Relaxed surfaces of Sc2Ti2N3 (C2/m)

Miller indices refer to the conventional cell with roughly a = 10.6 Å, b = 3.1 Å, c = 5.3 Å, beta = 105.1°. A slab's termination, or an adsorbate's site, needn't be the most stable one. Unless it was free, the lattice is the bulk crystal's, which may come from another functional.

A (31-1) slab (15 N, 10 Sc and 10 Ti atoms), relaxed in r2SCAN:
35
Lattice="6.1357 0 0 2.5619 6.0802 0 0 0 24.2481" pbc="T T F"
N 0.015 0.004 7.601
Ti 1.186 1.668 7.613
N 2.721 3.013 7.638
N 5.912 3.058 7.576
Sc 4.407 1.467 7.69
Sc 4.262 4.591 7.686
Ti 7.451 4.455 7.851
Ti 5.821 3.073 9.725
Sc 0.134 0.033 9.886
N 4.527 1.476 9.86
Sc 2.813 2.918 9.909
N 4.306 4.537 9.864
N 7.331 4.494 9.881
Ti 5.846 5.924 10.006
Ti 4.22 4.573 11.937
Sc 4.667 1.492 12.123
N 2.947 2.953 12.124
Sc 7.362 4.413 12.125
N 2.729 6.013 12.129
N 5.726 5.973 12.119
Ti 1.673 1.332 12.311
Ti 2.61 6.062 14.242
Sc 3.081 2.988 14.339
N 1.587 1.368 14.384
N 4.698 1.411 14.367
N 7.502 4.43 14.389
Sc 5.76 5.872 14.362
Ti 6.208 2.833 14.523
Ti 4.578 1.451 16.397
Sc 1.631 1.314 16.562
N 3.172 2.892 16.61
Ti 4.707 4.237 16.635
Sc 7.622 4.438 16.558
N 5.879 5.902 16.647
N 6.117 2.848 16.672

A (101) slab (15 N, 10 Sc and 10 Ti atoms), relaxed in r2SCAN:
35
Lattice="3.1278 0 0 0 12.9532 0 0 0 23.3883" pbc="T T F"
N 1.564 1.695 7.462
N 1.564 8.083 7.462
Sc 0 9.832 7.532
Ti 0 2.936 7.593
N 1.564 11.376 7.572
Sc 0 0.009 7.713
Ti 0 6.843 7.653
Sc 1.564 4.904 9.532
Ti 1.564 1.882 9.647
N 0 3.275 9.556
N 0 6.547 9.568
Ti 1.564 11.186 9.638
N 0 9.806 9.662
Sc 1.564 8.192 9.785
Sc 0 0.081 11.622
N 1.564 1.701 11.694
N 1.564 4.946 11.691
Ti 0 6.311 11.656
Ti 0 10.043 11.732
N 1.564 11.408 11.697
Sc 0 3.32 11.767
Sc 1.564 8.162 13.603
Ti 1.564 1.519 13.741
Ti 1.564 5.168 13.75
N 0 6.548 13.726
N 0 0.126 13.832
N 0 9.807 13.82
Sc 1.564 11.45 13.856
Sc 0 3.392 15.676
Ti 0 9.511 15.735
Ti 0 0.465 15.795
N 1.564 4.978 15.816
N 1.564 1.706 15.926
Sc 0 6.522 15.856
N 1.564 8.272 15.927
